Relaxed crystal structures

EuRh3B (Pm-3m), relaxed in r2SCAN:
{"group": "Pm-3m", "cell": {"a": 4.218}, "sites": [["Eu", "1a", 0, 0, 0], ["Rh", "3c", 0, 0.5, 0.5], ["B", "1b", 0.5, 0.5, 0.5]]}

LaRh3Si (Pm-3m), relaxed in PBE:
{"group": "Pm-3m", "cell": {"a": 4.531}, "sites": [["La", "1a", 0, 0, 0], ["Rh", "3c", 0, 0.5, 0.5], ["Si", "1b", 0.5, 0.5, 0.5]]}

AcRh3B (Pm-3m), relaxed in r2SCAN:
{"group": "Pm-3m", "cell": {"a": 4.321}, "sites": [["Ac", "1a", 0, 0, 0], ["Rh", "3c", 0, 0.5, 0.5], ["B", "1b", 0.5, 0.5, 0.5]]}

Rh4B (Pm-3m), relaxed in PBE:
{"group": "Pm-3m", "cell": {"a": 4.057}, "sites": [["Rh", "1a", 0, 0, 0], ["Rh", "3c", 0, 0.5, 0.5], ["B", "1b", 0.5, 0.5, 0.5]]}
